Relaxed crystal structures

HfSiS (P4/nmm), no spin, relaxed in r2SCAN:
{"group": "P4/nmm", "origin": 2, "cell": {"a": 3.524, "c": 8.035}, "sites": [["Hf", "2c", 0.25, 0.25, 0.2673], ["Si", "2a", 0.75, 0.25, 0], ["S", "2c", 0.25, 0.25, 0.6214]]}

Hf2Ge2TeSe (P4/nmm), relaxed in r2SCAN:
{"group": "P4/nmm", "origin": 2, "cell": {"a": 3.676, "c": 19.039}, "sites": [["Hf", "2c", 0.25, 0.25, 0.1129], ["Hf", "2c", 0.25, 0.25, 0.6119], ["Ge", "2a", 0.75, 0.25, 0], ["Ge", "2b", 0.75, 0.25, 0.5], ["Se", "2c", 0.25, 0.25, 0.8318], ["Te", "2c", 0.25, 0.25, 0.3169]]}

Hf2Si2SeS (P4/nmm), relaxed in r2SCAN:
{"group": "P4/nmm", "origin": 2, "cell": {"a": 3.546, "c": 16.678}, "sites": [["Hf", "2c", 0.25, 0.25, 0.1286], ["Hf", "2c", 0.25, 0.25, 0.6273], ["Si", "2a", 0.75, 0.25, 0], ["Si", "2b", 0.75, 0.25, 0.5], ["S", "2c", 0.25, 0.25, 0.8172], ["Se", "2c", 0.25, 0.25, 0.309]]}

HfZrSi2Se2 (P4/nmm), relaxed in r2SCAN:
{"group": "P4/nmm", "origin": 2, "cell": {"a": 3.584, "c": 17.398}, "sites": [["Hf", "2c", 0.25, 0.25, 0.1219], ["Zr", "2c", 0.25, 0.25, 0.6242], ["Si", "2a", 0.75, 0.25, 0], ["Si", "2b", 0.75, 0.25, 0.5], ["Se", "2c", 0.25, 0.25, 0.817], ["Se", "2c", 0.25, 0.25, 0.3141]]}

Hf2GeSiSe2 (P4/nmm), relaxed in r2SCAN:
{"group": "P4/nmm", "origin": 2, "cell": {"a": 3.652, "c": 16.624}, "sites": [["Hf", "2c", 0.25, 0.25, 0.1263], ["Hf", "2c", 0.25, 0.25, 0.63], ["Si", "2a", 0.75, 0.25, 0], ["Ge", "2b", 0.75, 0.25, 0.5], ["Se", "2c", 0.25, 0.25, 0.8128], ["Se", "2c", 0.25, 0.25, 0.3103]]}

Hf2Si2PSe (P4/nmm), relaxed in r2SCAN:
{"group": "P4/nmm", "origin": 2, "cell": {"a": 3.519, "c": 17.447}, "sites": [["Hf", "2c", 0.25, 0.25, 0.1049], ["Hf", "2c", 0.25, 0.25, 0.6455], ["Si", "4f", 0.75, 0.25, 0.2313], ["P", "2c", 0.25, 0.25, 0.9469], ["Se", "2c", 0.25, 0.25, 0.4201]]}

Hf2Si2AsSe (P4/nmm), no spin, relaxed in r2SCAN:
{"group": "P4/nmm", "origin": 2, "cell": {"a": 3.594, "c": 16.602}, "sites": [["Hf", "2c", 0.25, 0.25, 0.1168], ["Hf", "2c", 0.25, 0.25, 0.6246], ["Si", "4f", 0.75, 0.25, 0.2464], ["As", "2c", 0.25, 0.25, 0.9431], ["Se", "2c", 0.25, 0.25, 0.4372]]}

Hf2Si2AsTe (P4/nmm), no spin, relaxed in r2SCAN:
{"group": "P4/nmm", "origin": 2, "cell": {"a": 3.663, "c": 17.098}, "sites": [["Hf", "2c", 0.25, 0.25, 0.1254], ["Hf", "2c", 0.25, 0.25, 0.6221], ["Si", "2a", 0.75, 0.25, 0], ["Si", "2b", 0.75, 0.25, 0.5], ["As", "2c", 0.25, 0.25, 0.822], ["Te", "2c", 0.25, 0.25, 0.3039]]}
